Relaxed structures from a DFT study of B on Si's site at the C core of the basal 30° Shockley partial in SiC (P63mc)

They can include metastable forms and reference structures, such as a clean host or a free molecule. Learned potentials proposed many of the starting structures, and made any amorphous part.

The defect in the dipole's cell (BC448Si447, charge +1), relaxed in r2SCAN:
896
Lattice="19.1785 -20.1684 -0.681 18.2296 20.1684 0.7312 0 0 12.3107" pbc="T T T"
C 20.721 -0.31 0.03
Si 17.133 0.311 0.04
Si 20.817 -2.2 0.145
C 15.393 -0.331 0.092
C 17.27 -17.958 0.182
Si 20.841 -17.333 0.19
C 20.888 -15.443 0.245
C 20.898 -5.351 0.248
Si 19.102 -4.727 0.235
C 19.056 -2.832 0.166
C 24.45 -2.792 0.201
Si 15.483 -2.213 0.197
Si 26.233 -2.17 0.235
C 15.553 -15.434 0.278
Si 19.118 -14.808 0.254
C 19.141 -12.913 0.288
C 24.503 -12.929 0.313
Si 15.588 -12.283 0.322
Si 20.928 -12.291 0.29
C 15.592 -10.403 0.325
C 20.932 -10.398 0.303
Si 17.369 -9.769 0.302
Si 22.714 -9.766 0.324
C 17.361 -7.878 0.287
C 22.706 -7.861 0.32
Si 15.58 -7.255 0.301
Si 20.917 -7.245 0.287
C 15.561 -5.374 0.275
Si 13.778 -4.744 0.314
Si 24.475 -4.703 0.285
C 13.741 -2.861 0.278
Si 10.28 -2.266 0.337
C 13.806 -12.903 0.362
C 10.257 -10.391 0.428
C 26.288 -10.407 0.384
Si 12.037 -9.769 0.376
Si 28.072 -9.778 0.449
C 12.033 -7.892 0.358
Si 10.254 -7.277 0.419
Si 26.284 -7.226 0.392
C 10.252 -5.412 0.423
C 26.281 -5.306 0.361
C 28.067 -7.859 0.473
Si 8.491 -4.767 0.495
Si 29.892 -4.712 0.533
C 8.506 -2.889 0.535
C 31.669 -5.349 0.588
C 29.926 -2.797 0.585
Si 5.006 -2.219 0.648
Si 8.734 0.253 0.592
C 3.222 -2.844 0.662
Si 31.747 -2.2 0.673
C 5.079 -0.326 0.747
C 31.844 -0.298 0.813
Si 3.333 0.312 0.773
Si 35.424 0.321 0.826
Si 30.129 0.376 0.867
C 3.427 2.202 0.869
Si 7.064 2.782 0.937
Si 33.749 2.85 0.95
C 8.853 2.121 0.995
C 30.209 2.246 1.012
C 7.093 4.683 0.995
Si 5.31 5.333 0.962
Si 7.115 7.852 1.039
Si 28.5 2.946 1.146
Si 10.703 5.28 1.119
Si 32.025 5.382 1.063
C 10.691 7.205 1.123
C 28.478 4.795 1.166
Si 26.704 5.424 1.25
C 26.709 7.293 1.237
Si 12.472 7.842 1.204
Si 28.486 7.911 1.174
C 12.464 9.75 1.214
Si 24.926 10.405 1.23
C 24.93 12.283 1.224
Si 12.472 12.915 1.242
C 24.997 2.267 1.336
Si 12.503 2.723 1.32
C 12.493 4.657 1.251
C 23.182 4.756 1.332
Si 16.071 5.345 1.329
Si 21.396 5.378 1.35
C 16.053 7.244 1.284
C 21.384 7.266 1.314
Si 17.824 7.875 1.306
Si 23.151 7.902 1.289
C 17.817 9.765 1.292
C 23.15 9.777 1.268
Si 14.247 10.384 1.26
Si 19.595 10.4 1.293
C 14.252 12.29 1.278
C 19.603 12.293 1.299
Si 17.827 12.913 1.306
Si 23.16 12.913 1.27
C 17.851 14.805 1.335
C 23.176 14.794 1.3
Si 16.082 15.435 1.331
Si 21.413 15.433 1.335
C 14.339 2.185 1.422
C 19.707 2.216 1.439
Si 17.909 2.836 1.434
Si 23.206 2.877 1.388
C 17.866 4.725 1.363
C 16.129 17.333 1.389
Si 17.925 17.962 1.409
Si 19.8 0.322 1.548
Si 25.089 0.394 1.488
C 18 19.859 1.487
C 12.608 -0.327 1.602
C 18.06 -0.321 1.582
C 23.379 -0.294 1.557
Si 14.397 0.293 1.577
C 19.932 -17.959 1.713
Si 18.173 -17.327 1.73
C 16.394 -2.845 1.736
C 21.738 -2.819 1.705
Si 18.144 -2.208 1.692
Si 23.505 -2.188 1.706
C 18.216 -15.439 1.787
Si 16.452 -14.801 1.818
Si 21.797 -14.816 1.793
C 21.819 -12.917 1.826
Si 18.255 -12.287 1.832
Si 23.609 -12.298 1.849
C 18.26 -10.401 1.839
Si 20.039 -9.768 1.839
C 14.694 -7.88 1.848
C 20.03 -7.871 1.827
Si 18.246 -7.25 1.819
C 18.225 -5.363 1.784
C 23.583 -5.335 1.824
Si 16.437 -4.734 1.795
Si 21.78 -4.72 1.782
C 27.191 -2.742 1.839
Si 12.816 -2.194 1.792
C 16.471 -12.912 1.851
Si 12.925 -12.27 1.911
C 12.926 -10.398 1.906
C 23.61 -10.398 1.869
Si 14.703 -9.767 1.867
Si 25.394 -9.768 1.913
C 25.387 -7.852 1.921
Si 12.913 -7.258 1.884
Si 23.596 -7.237 1.863
C 12.894 -5.378 1.868
Si 11.115 -4.745 1.943
Si 27.184 -4.683 1.91
Si 9.364 -9.768 1.976
C 9.363 -7.897 1.963
Si 7.592 -7.267 2.021
Si 28.966 -7.237 2.029
C 7.602 -5.395 2.043
C 28.972 -5.321 2.043
C 11.068 -2.831 1.953
Si 5.844 -4.744 2.104
Si 32.581 -4.727 2.149
Si 7.677 -2.249 2.114
Si 29.016 -2.188 2.116
C 5.882 -2.853 2.161
C 32.624 -2.824 2.21
Si 2.352 -2.208 2.211
C 7.839 -0.362 2.193
Si 34.432 -2.204 2.253
C 2.42 -0.313 2.288
C 29.15 -0.273 2.349
C 34.507 -0.306 2.348
Si 0.671 0.319 2.308
Si 6.041 0.287 2.273
Si 32.758 0.335 2.376
C 6.129 2.175 2.443
Si 4.351 2.818 2.426
C 32.844 2.22 2.482
C 4.396 4.712 2.485
Si 9.787 2.721 2.617
Si 31.107 2.875 2.556
C 9.792 4.644 2.627
C 31.124 4.752 2.607
Si 8.006 5.303 2.558
C 8.008 7.219 2.584
C 27.592 2.336 2.71
Si 29.371 5.419 2.691
C 29.374 7.289 2.701
Si 9.795 7.84 2.651
C 9.787 9.752 2.678
Si 11.57 10.384 2.743
Si 27.602 0.541 2.757
C 25.824 4.793 2.811
Si 13.387 5.309 2.79
C 13.374 7.221 2.757
C 24.043 7.284 2.827
Si 15.15 7.858 2.81
Si 20.489 7.887 2.85
Si 25.815 7.911 2.782
C 15.142 9.756 2.805
C 20.486 9.772 2.831
C 25.815 9.778 2.76
Si 16.923 10.391 2.828
Si 22.261 10.406 2.811
C 11.569 12.298 2.767
C 16.93 12.291 2.84
C 22.268 12.292 2.811
Si 15.152 12.911 2.826
Si 20.496 12.916 2.838
C 11.604 2.132 2.895
C 22.356 2.231 2.946
Si 15.228 2.815 2.946
Si 25.818 2.937 2.854
C 15.19 4.708 2.868
C 20.527 4.737 2.901
Si 18.739 5.361 2.895
Si 24.043 5.406 2.856
C 18.721 7.255 2.853
C 15.175 14.808 2.855
C 20.517 14.802 2.867
Si 18.751 15.435 2.883
C 18.794 17.33 2.938
C 17.036 2.205 2.981
Si 20.566 2.85 2.964
C 15.389 -0.333 3.123
C 20.704 -0.312 3.105
C 26.037 -0.267 3.085
Si 17.133 0.31 3.089
Si 22.441 0.339 3.07
C 19.051 -2.833 3.245
Si 20.81 -2.201 3.223
Si 11.786 0.247 3.243
C 17.269 -17.957 3.258
Si 20.842 -17.333 3.265
C 20.889 -15.442 3.322
Si 19.118 -14.808 3.332
C 15.561 -5.373 3.348
C 20.896 -5.353 3.326
Si 19.1 -4.728 3.313
C 13.737 -2.858 3.326
C 24.443 -2.795 3.281
Si 15.482 -2.215 3.258
Si 26.223 -2.167 3.32
C 15.552 -15.433 3.354
C 13.806 -12.902 3.439
C 19.141 -12.913 3.365
C 24.5 -12.925 3.39
Si 15.588 -12.283 3.398
Si 20.928 -12.29 3.367
C 15.592 -10.402 3.399
C 20.932 -10.398 3.38
Si 17.369 -9.768 3.379
Si 22.714 -9.767 3.402
C 12.034 -7.891 3.435
C 17.361 -7.877 3.362
C 22.705 -7.863 3.398
Si 15.58 -7.255 3.377
Si 20.916 -7.246 3.365
C 26.279 -5.308 3.441
Si 13.778 -4.745 3.381
Si 24.472 -4.705 3.365
C 10.257 -10.389 3.505
C 26.288 -10.406 3.462
Si 12.037 -9.768 3.452
Si 28.072 -9.777 3.526
Si 10.254 -7.279 3.486
Si 26.283 -7.226 3.471
C 10.249 -5.414 3.492
C 28.067 -7.859 3.551
Si 8.479 -4.785 3.584
Si 29.89 -4.705 3.613
C 8.475 -2.916 3.646
Si 10.232 -2.312 3.596
C 31.667 -5.347 3.665
C 3.222 -2.843 3.733
C 29.919 -2.788 3.666
Si 5.006 -2.219 3.716
Si 31.741 -2.195 3.752
C 5.086 -0.325 3.788
Si 3.335 0.312 3.829
Si 8.598 0.262 3.841
C 31.829 -0.293 3.893
Si 35.422 0.323 3.9
C 3.429 2.202 3.944
Si 30.101 0.38 3.987
Si 7.042 2.8 4.021
Si 33.747 2.851 4.027
Si 5.304 5.34 4.04
C 8.814 2.139 4.086
C 30.197 2.253 4.092
C 7.083 4.694 4.074
Si 32.024 5.383 4.141
Si 7.113 7.854 4.117
C 10.218 -0.508 4.157
Si 28.479 2.952 4.248
C 28.479 4.805 4.242
Si 10.7 5.29 4.195
C 10.691 7.209 4.199
C 12.502 4.683 4.329
Si 26.704 5.428 4.329
C 26.708 7.297 4.314
Si 12.473 7.843 4.28
Si 28.486 7.913 4.25
C 12.465 9.75 4.291
C 23.15 9.779 4.345
Si 14.248 10.385 4.337
Si 24.926 10.407 4.306
C 24.93 12.285 4.299
Si 12.471 12.917 4.32
Si 23.16 12.914 4.345
C 24.986 2.26 4.414
Si 12.531 2.786 4.418
C 17.863 4.724 4.441
C 23.179 4.756 4.41
Si 16.069 5.343 4.406
Si 21.396 5.378 4.428
C 16.051 7.243 4.362
C 21.383 7.267 4.391
Si 17.824 7.874 4.384
Si 23.149 7.903 4.367
C 17.817 9.765 4.37
Si 19.595 10.4 4.371
C 14.251 12.291 4.355
C 19.603 12.293 4.377
Si 17.827 12.914 4.384
C 17.851 14.805 4.412
C 23.176 14.794 4.372
Si 16.082 15.436 4.408
Si 21.413 15.433 4.409
C 14.356 2.19 4.497
C 19.703 2.215 4.518
Si 17.906 2.833 4.511
Si 23.206 2.874 4.466
C 16.129 17.334 4.465
Si 17.925 17.963 4.486
C 23.346 -0.295 4.619
Si 19.788 0.32 4.626
Si 25.065 0.374 4.569
C 17.998 19.859 4.564
C 12.839 -0.365 4.736
C 18.038 -0.32 4.661
Si 14.528 0.295 4.657
C 19.934 -17.96 4.79
Si 18.173 -17.328 4.807
C 16.38 -2.84 4.814
C 21.73 -2.823 4.782
Si 18.135 -2.208 4.77
Si 23.492 -2.185 4.782
C 18.216 -15.439 4.864
Si 16.451 -14.801 4.895
Si 21.793 -14.812 4.872
C 16.47 -12.911 4.929
C 21.817 -12.914 4.904
Si 18.254 -12.287 4.91
Si 23.608 -12.298 4.928
C 18.259 -10.4 4.917
C 23.609 -10.398 4.948
Si 14.708 -9.771 4.944
Si 20.038 -9.768 4.917
C 14.706 -7.891 4.926
C 20.029 -7.871 4.905
Si 18.243 -7.25 4.897
Si 23.595 -7.238 4.941
C 12.928 -5.415 4.945
C 18.221 -5.362 4.863
C 23.58 -5.338 4.902
Si 16.431 -4.732 4.874
Si 21.777 -4.721 4.86
C 27.191 -2.74 4.914
Si 12.872 -2.254 4.877
Si 12.926 -12.267 4.989
C 12.928 -10.395 4.984
Si 25.394 -9.768 4.992
C 9.366 -7.889 5.042
C 25.387 -7.851 5
Si 12.93 -7.278 4.962
Si 11.154 -4.832 5.019
Si 27.185 -4.676 4.989
C 11.167 -3.007 5.021
Si 9.366 -9.764 5.054
Si 7.589 -7.272 5.102
Si 28.966 -7.235 5.107
C 7.591 -5.404 5.125
C 28.972 -5.321 5.121
Si 5.831 -4.752 5.183
Si 32.583 -4.727 5.226
C 5.844 -2.869 5.242
Si 7.606 -2.248 5.198
Si 29.015 -2.16 5.208
C 32.628 -2.824 5.283
Si 2.359 -2.208 5.288
Si 34.433 -2.203 5.328
C 7.616 -0.357 5.297
C 2.438 -0.313 5.364
C 34.515 -0.306 5.419
Si 0.679 0.318 5.384
Si 5.933 0.303 5.367
Si 32.769 0.336 5.449
C 29.141 -0.257 5.474
C 6.102 2.189 5.523
Si 4.338 2.83 5.506
C 32.845 2.222 5.557
Si 31.105 2.876 5.632
C 4.389 4.72 5.563
Si 8.006 5.305 5.635
Si 9.802 2.735 5.686
C 9.797 4.651 5.702
C 31.125 4.756 5.684
C 8.009 7.22 5.662
Si 9.795 7.841 5.729
C 27.585 2.376 5.782
Si 29.375 5.43 5.764
C 13.374 7.226 5.838
C 29.376 7.298 5.777
C 9.788 9.753 5.755
C 25.816 9.782 5.838
Si 11.57 10.384 5.82
C 11.569 12.299 5.845
C 10.244 -0.514 5.897
Si 25.828 2.941 5.918
C 25.819 4.801 5.887
Si 13.39 5.318 5.879
Si 24.044 5.409 5.932
C 18.721 7.255 5.93
C 24.041 7.287 5.904
Si 15.151 7.86 5.888
Si 20.49 7.887 5.928
Si 25.814 7.914 5.859
C 15.143 9.757 5.883
C 20.486 9.772 5.909
Si 16.924 10.392 5.906
Si 22.261 10.407 5.889
C 16.931 12.291 5.917
C 22.269 12.294 5.889
Si 15.153 12.911 5.904
Si 20.496 12.917 5.916
C 15.176 14.808 5.932
C 20.518 14.803 5.945
C 11.638 2.154 5.956
C 22.357 2.23 6.026
Si 15.228 2.818 6.034
Si 20.568 2.849 6.043
C 15.189 4.71 5.95
C 20.527 4.736 5.979
Si 18.739 5.36 5.972
Si 18.752 15.436 5.96
C 18.797 17.332 6.015
C 25.944 -0.286 6.09
Si 22.44 0.337 6.143
Si 27.579 0.558 6.139
C 17.035 2.206 6.065
C 15.391 -0.328 6.247
C 20.702 -0.313 6.185
Si 11.869 0.265 6.199
Si 17.137 0.311 6.194
C 17.27 -17.957 6.335
Si 20.84 -17.333 6.345
C 19.048 -2.833 6.322
Si 20.807 -2.202 6.301
C 15.552 -15.433 6.432
C 20.887 -15.442 6.4
Si 19.117 -14.808 6.41
C 19.141 -12.913 6.443
Si 20.927 -12.29 6.445
C 17.361 -7.877 6.442
Si 20.915 -7.246 6.443
C 15.561 -5.372 6.431
C 20.894 -5.354 6.405
Si 19.099 -4.728 6.391
Si 24.468 -4.705 6.441
C 13.739 -2.858 6.434
C 24.429 -2.803 6.355
Si 15.485 -2.214 6.353
Si 26.201 -2.151 6.374
C 13.805 -12.901 6.517
C 24.502 -12.928 6.468
Si 15.588 -12.282 6.477
C 15.592 -10.402 6.48
C 20.931 -10.398 6.458
C 26.288 -10.406 6.54
Si 12.038 -9.766 6.532
Si 17.37 -9.768 6.458
Si 22.714 -9.766 6.48
C 12.034 -7.889 6.513
C 22.705 -7.862 6.476
Si 15.581 -7.254 6.456
Si 26.284 -7.223 6.549
C 26.278 -5.304 6.519
Si 13.778 -4.747 6.47
Si 10.253 -2.314 6.494
C 10.258 -10.389 6.584
Si 28.072 -9.777 6.604
C 28.066 -7.858 6.628
Si 10.254 -7.278 6.574
C 10.25 -5.412 6.579
C 31.671 -5.35 6.742
Si 8.481 -4.78 6.652
Si 29.895 -4.707 6.688
C 8.487 -2.905 6.691
C 29.935 -2.798 6.739
Si 8.671 0.247 6.748
C 3.22 -2.844 6.817
Si 5.003 -2.22 6.804
Si 31.754 -2.195 6.827
C 5.075 -0.327 6.904
Si 3.329 0.312 6.929
C 31.875 -0.296 6.967
Si 35.424 0.322 6.976
Si 30.15 0.355 7.037
C 3.426 2.202 7.025
C 8.848 2.114 7.144
Si 7.055 2.784 7.093
Si 33.748 2.85 7.103
Si 5.307 5.335 7.118
C 30.202 2.247 7.166
C 7.091 4.684 7.15
Si 32.024 5.384 7.218
Si 7.114 7.854 7.196
Si 28.486 2.984 7.296
C 28.49 4.831 7.319
Si 10.698 5.29 7.278
C 10.69 7.209 7.278
Si 28.487 7.913 7.329
C 12.497 4.681 7.414
Si 26.708 5.432 7.402
C 16.052 7.244 7.439
C 26.708 7.301 7.391
Si 12.473 7.845 7.361
Si 23.15 7.903 7.445
C 12.465 9.751 7.369
C 17.818 9.765 7.448
C 23.149 9.778 7.424
Si 14.248 10.385 7.415
Si 19.595 10.4 7.449
Si 24.926 10.405 7.386
C 14.252 12.29 7.433
C 24.929 12.282 7.38
Si 12.473 12.916 7.398
Si 23.159 12.913 7.426
C 24.999 2.255 7.489
Si 12.519 2.779 7.515
Si 23.215 2.871 7.543
C 17.865 4.725 7.519
C 23.182 4.754 7.487
Si 16.071 5.346 7.486
Si 21.397 5.376 7.506
C 21.384 7.266 7.469
Si 17.825 7.875 7.462
C 19.603 12.293 7.454
Si 17.828 12.914 7.461
C 17.852 14.805 7.489
C 23.175 14.793 7.455
Si 16.082 15.436 7.486
Si 21.412 15.433 7.49
C 16.129 17.334 7.541
Si 25.066 0.361 7.628
C 14.34 2.19 7.582
C 19.706 2.215 7.597
Si 17.91 2.836 7.591
Si 17.925 17.963 7.563
C 18 19.859 7.639
C 18.055 -0.32 7.746
C 23.348 -0.298 7.711
Si 19.798 0.321 7.709
Si 14.443 0.298 7.766
C 19.931 -17.96 7.869
Si 18.172 -17.328 7.885
C 18.215 -15.44 7.942
Si 21.797 -14.817 7.949
C 18.223 -5.362 7.941
Si 21.777 -4.721 7.938
C 16.39 -2.842 7.895
C 21.729 -2.823 7.861
Si 18.142 -2.208 7.851
Si 23.494 -2.188 7.859
C 12.661 -0.345 7.861
Si 16.451 -14.802 7.972
C 16.471 -12.912 8.007
C 21.819 -12.917 7.982
Si 18.254 -12.287 7.987
Si 23.609 -12.298 8.005
C 18.259 -10.4 7.995
C 23.61 -10.398 8.025
Si 14.703 -9.765 8.022
Si 20.039 -9.768 7.995
C 14.694 -7.878 8.004
C 20.03 -7.871 7.984
Si 12.913 -7.256 8.041
Si 18.245 -7.25 7.975
Si 23.596 -7.237 8.02
C 12.895 -5.373 8.027
C 23.581 -5.336 7.981
Si 16.435 -4.733 7.954
C 27.205 -2.721 7.982
Si 12.825 -2.223 7.97
Si 12.926 -12.267 8.068
C 12.928 -10.396 8.062
Si 9.365 -9.768 8.132
Si 25.394 -9.768 8.07
C 9.363 -7.897 8.119
C 25.387 -7.851 8.077
Si 11.113 -4.748 8.102
Si 27.19 -4.667 8.061
C 11.066 -2.829 8.109
Si 7.591 -7.27 8.179
Si 28.966 -7.234 8.184
C 7.599 -5.399 8.201
C 28.975 -5.32 8.197
Si 5.842 -4.746 8.26
Si 32.584 -4.729 8.304
C 5.878 -2.855 8.318
Si 7.671 -2.256 8.274
Si 29.051 -2.17 8.279
C 32.631 -2.826 8.364
Si 2.352 -2.208 8.367
Si 34.436 -2.204 8.408
C 7.832 -0.367 8.354
C 2.421 -0.314 8.446
Si 6.035 0.286 8.434
C 34.524 -0.307 8.503
Si 0.671 0.318 8.464
Si 32.778 0.331 8.53
Si 27.645 0.554 8.517
C 29.279 -0.293 8.574
C 6.127 2.174 8.599
C 32.85 2.22 8.636
Si 4.35 2.817 8.582
C 4.396 4.712 8.64
Si 31.109 2.873 8.702
Si 8.005 5.303 8.714
C 8.009 7.219 8.739
Si 9.787 2.719 8.78
C 9.792 4.643 8.781
C 31.127 4.754 8.762
Si 29.376 5.429 8.845
Si 9.795 7.84 8.808
C 9.787 9.752 8.833
C 27.624 2.372 8.862
C 13.375 7.225 8.916
C 29.377 7.298 8.86
Si 25.815 7.911 8.937
C 25.816 9.779 8.917
Si 11.57 10.384 8.899
C 11.569 12.298 8.922
Si 25.852 2.932 8.988
C 15.191 4.711 9.026
C 25.829 4.795 8.961
Si 13.39 5.317 8.96
Si 24.05 5.405 9.008
C 18.721 7.255 9.008
C 24.044 7.284 8.981
Si 15.152 7.86 8.966
Si 20.49 7.887 9.005
C 15.143 9.757 8.96
C 20.486 9.771 8.987
Si 16.924 10.392 8.984
Si 22.261 10.406 8.967
C 16.931 12.291 8.995
C 22.268 12.292 8.968
Si 15.153 12.911 8.981
Si 20.496 12.917 8.994
C 15.178 14.807 9.01
C 20.517 14.803 9.023
Si 18.751 15.436 9.038
C 11.606 2.135 9.052
C 17.037 2.206 9.139
C 22.361 2.23 9.103
Si 15.23 2.819 9.114
Si 20.57 2.849 9.121
C 20.528 4.736 9.057
Si 18.74 5.361 9.051
C 18.794 17.33 9.094
C 26.075 -0.245 9.199
Si 22.45 0.339 9.227
C 15.386 -0.33 9.306
C 20.711 -0.311 9.272
Si 17.133 0.311 9.261
C 17.271 -17.958 9.415
Si 20.842 -17.334 9.421
C 19.052 -2.832 9.403
C 24.451 -2.788 9.429
Si 15.48 -2.214 9.424
Si 20.812 -2.201 9.381
C 15.553 -15.434 9.511
C 20.889 -15.443 9.477
Si 19.118 -14.809 9.487
C 19.141 -12.914 9.521
C 24.501 -12.926 9.546
Si 20.928 -12.291 9.522
C 20.932 -10.398 9.536
Si 17.369 -9.768 9.535
C 17.361 -7.877 9.519
Si 15.58 -7.253 9.534
Si 20.916 -7.245 9.521
C 15.559 -5.371 9.506
C 20.896 -5.353 9.484
Si 13.776 -4.741 9.548
Si 19.1 -4.727 9.47
Si 24.477 -4.698 9.516
C 13.734 -2.851 9.502
Si 26.234 -2.136 9.451
Si 11.793 0.258 9.494
C 13.806 -12.902 9.595
Si 15.588 -12.283 9.554
C 15.592 -10.402 9.555
C 26.289 -10.407 9.617
Si 12.037 -9.768 9.608
Si 22.714 -9.767 9.558
C 12.034 -7.891 9.59
C 22.705 -7.863 9.554
Si 10.254 -7.278 9.643
Si 26.285 -7.223 9.624
C 10.25 -5.413 9.65
C 26.282 -5.302 9.592
C 10.257 -10.39 9.663
Si 28.072 -9.778 9.682
C 28.067 -7.858 9.705
Si 8.48 -4.782 9.741
C 31.673 -5.353 9.82
Si 29.897 -4.715 9.767
C 8.478 -2.914 9.801
C 29.938 -2.81 9.824
Si 10.235 -2.301 9.762
C 3.223 -2.843 9.889
Si 5.008 -2.219 9.875
Si 31.757 -2.197 9.909
C 5.093 -0.326 9.951
Si 3.339 0.311 9.988
Si 8.614 0.259 10.004
C 31.878 -0.298 10.06
Si 35.426 0.321 10.059
Si 30.153 0.36 10.094
C 3.43 2.201 10.1
C 8.815 2.134 10.242
C 30.22 2.241 10.248
Si 7.047 2.796 10.179
Si 33.749 2.849 10.181
C 7.085 4.692 10.23
Si 5.306 5.338 10.197
C 10.233 -0.5 10.331
Si 32.025 5.382 10.295
Si 7.115 7.851 10.274
Si 28.507 2.95 10.36
C 28.488 4.805 10.402
Si 10.703 5.283 10.355
C 10.691 7.206 10.355
Si 12.473 7.842 10.439
Si 28.487 7.912 10.409
C 12.465 9.75 10.447
C 12.502 4.674 10.488
Si 26.711 5.424 10.478
C 16.052 7.243 10.518
C 21.385 7.266 10.547
C 26.71 7.295 10.47
Si 17.824 7.874 10.539
Si 23.151 7.902 10.521
C 17.817 9.765 10.526
C 23.15 9.778 10.501
Si 14.248 10.384 10.493
Si 19.595 10.4 10.527
Si 24.926 10.406 10.463
C 14.253 12.289 10.511
C 19.603 12.293 10.532
C 24.93 12.284 10.457
Si 12.474 12.914 10.475
Si 17.828 12.914 10.539
Si 23.16 12.914 10.502
C 23.176 14.794 10.529
C 25.004 2.27 10.562
Si 12.524 2.762 10.606
Si 23.215 2.876 10.617
C 17.865 4.724 10.597
C 23.184 4.756 10.564
Si 16.07 5.344 10.565
Si 21.398 5.377 10.582
C 17.852 14.805 10.568
Si 16.083 15.435 10.564
Si 21.414 15.433 10.566
C 16.13 17.333 10.622
Si 17.926 17.962 10.643
Si 25.113 0.396 10.68
C 14.358 2.192 10.655
C 19.705 2.215 10.674
Si 17.907 2.834 10.669
C 18.001 19.858 10.723
C 18.044 -0.319 10.823
C 23.394 -0.292 10.788
Si 14.491 0.298 10.847
Si 19.794 0.321 10.787
C 19.935 -17.961 10.947
C 21.742 -2.818 10.938
Si 18.138 -2.207 10.928
Si 23.511 -2.186 10.934
Si 18.174 -17.329 10.963
C 18.217 -15.44 11.02
Si 21.795 -14.813 11.027
C 18.222 -5.362 11.019
Si 16.432 -4.732 11.031
Si 21.782 -4.719 11.014
C 16.384 -2.84 10.972
C 12.789 -0.325 11.004
Si 16.452 -14.802 11.051
C 16.471 -12.911 11.085
C 21.818 -12.915 11.06
Si 12.926 -12.27 11.146
Si 18.254 -12.287 11.065
Si 23.609 -12.298 11.083
C 12.927 -10.397 11.139
C 18.259 -10.4 11.072
C 23.61 -10.398 11.103
Si 14.707 -9.772 11.1
Si 20.038 -9.768 11.072
Si 25.394 -9.768 11.147
C 14.704 -7.892 11.081
C 20.029 -7.871 11.061
Si 12.929 -7.278 11.118
Si 18.244 -7.25 11.053
Si 23.597 -7.236 11.096
C 12.927 -5.416 11.103
C 23.585 -5.333 11.056
Si 27.187 -4.677 11.139
C 27.199 -2.734 11.065
Si 12.86 -2.214 11.058
Si 9.366 -9.764 11.21
C 9.366 -7.889 11.197
C 25.388 -7.851 11.153
Si 11.155 -4.825 11.177
C 11.169 -3.003 11.18
Si 7.591 -7.269 11.259
Si 28.966 -7.238 11.262
C 7.594 -5.4 11.283
C 28.973 -5.324 11.276
Si 5.835 -4.75 11.339
Si 29.027 -2.187 11.343
Si 32.584 -4.73 11.382
C 5.851 -2.867 11.398
C 32.631 -2.828 11.445
Si 2.359 -2.208 11.445
Si 7.616 -2.243 11.357
Si 34.436 -2.205 11.487
C 7.642 -0.357 11.464
C 2.439 -0.313 11.521
Si 0.68 0.317 11.542
Si 5.953 0.301 11.529
C 29.179 -0.278 11.583
C 34.521 -0.308 11.586
Si 32.778 0.332 11.607
C 6.107 2.187 11.68
C 32.852 2.219 11.717
Si 4.343 2.828 11.662
C 4.39 4.719 11.718
Si 9.838 2.7 11.848
Si 31.115 2.875 11.779
C 31.128 4.752 11.841
Si 8.014 5.295 11.791
C 8.011 7.215 11.817
Si 27.619 0.54 11.899
C 27.602 2.335 11.93
C 9.805 4.636 11.858
Si 29.375 5.421 11.921
C 29.375 7.29 11.938
Si 9.796 7.838 11.885
C 9.788 9.751 11.911
C 25.828 4.792 12.041
Si 13.386 5.31 12.037
C 13.374 7.222 11.994
Si 15.15 7.858 12.044
Si 25.816 7.911 12.014
C 15.143 9.756 12.038
C 25.817 9.779 11.994
Si 11.57 10.383 11.976
Si 22.261 10.407 12.044
C 11.569 12.297 12
C 22.269 12.293 12.045
C 10.368 -0.448 12.065
C 11.644 2.044 12.106
Si 25.827 2.937 12.074
C 15.19 4.711 12.106
C 20.529 4.736 12.133
Si 18.74 5.361 12.128
Si 24.046 5.405 12.086
C 18.722 7.255 12.085
C 24.044 7.283 12.059
Si 20.49 7.887 12.082
C 20.486 9.772 12.064
Si 16.924 10.391 12.061
C 16.931 12.29 12.073
Si 15.153 12.91 12.059
Si 20.496 12.917 12.071
C 15.177 14.806 12.088
C 20.519 14.803 12.101
Si 18.752 15.436 12.116
C 17.035 2.206 12.22
C 22.364 2.231 12.178
Si 15.225 2.817 12.191
Si 20.57 2.85 12.196
C 18.798 17.331 12.172
C 26.066 -0.263 12.323
B 11.855 0.234 12.309
Si 22.462 0.341 12.3
